CaIr3B (Pm-3m)

This crystal was modelled from CaPt3B (P4mm; itself a constructed crystal) by replacing Pt by Ir.

How was it computed?
We optimised the atoms and lattice with plane-wave r2SCAN in our DFT code, keeping the symmetry. For comparison we relaxed it with the hybrid HSE06 (our DFT code) and PBEsol (our DFT code).

Computing times, on virtual CPUs of a shared Intel Xeon server
Method | k-points | One run
r2SCAN (our DFT code) | 9×9×8 | 3.1 min on 1 CPU
r2SCAN (VASP) | 9×9×8 | not given
PBEsol (our DFT code) | 9×9×8 | 2.2 min on 1 CPU
r2SCAN+rVV10 (VASP) | 9×9×8 | not given
HSEsol (our DFT code) | 7×7×7 | 1.9 min on 2 CPUs
HSE06 (our DFT code) | 7×7×7 | 3.5 min on 2 CPUs
RPA@r2SCAN (VASP) | n/a | not given
One run is the wall time to compute the 5-atom cell from scratch, at fixed geometry with those k-points, plus any analysis of its bands, orbitals and charges, which differs between methods. The RPA's time for a cell covers about twenty starts of its program, on the primitive cell and several k-meshes, which count as one run.

The cell's proportions changed by 23% as it relaxed. HSE06 tends to make a metal's bands too wide and its moments too large, so a GGA is often nearer to measurement. The density of states is a broadened average over interpolated bands, and can be 20% or more from the value at the Fermi level itself.

Where are the atoms?
The crystal is cubic (Pm-3m). Its primitive cell in JSON:
{"lattice_angstrom": [[4.1798, 0.0, 0.0], [0.0, 4.1798, 0.0], [0.0, 0.0, 4.1795]], "species": ["B", "Ca", "Ir", "Ir", "Ir"], "fractional": [[0.5, 0.5, 0.5672], [0.0, 0.0, 0.0672], [0.5, 0.5, 0.0672], [0.5, 0.0, 0.5672], [0.0, 0.5, 0.5672]]}

What is known of its stability?
At 0 K, r2SCAN finds no imaginary vibration at the zone centre, though the machine-learned potential SevenNet-l3i5 finds it unstable, with imaginary vibration at the zone centre (down to 71i cm⁻¹). The RPA's numerical error is about 5 meV per atom in a crystal with a clear gap and 15 in one without, or at times three times that, so it doesn't resolve smaller differences. In RPA@r2SCAN (VASP), at the r2SCAN geometry, this crystal's formation energy from the elements is −0.284 eV/atom.

What does the calculation predict?
Formation energy (eV/atom): r2SCAN gives −0.360, HSE06 gives −0.394, PBEsol gives −0.276
Volume per atom (Å³): r2SCAN gives 14.60, HSE06 gives 14.44, PBEsol gives 14.38
Bulk modulus (GPa): HSE06 gives 219, PBEsol gives 217
Density of states at E_F (states/eV per atom): r2SCAN gives 0.36, HSE06 gives 0.31, PBEsol gives 0.38

It has no band gap in r2SCAN, and the states at the Fermi level are mainly Ir d. It has none in HSEsol or HSE06 either.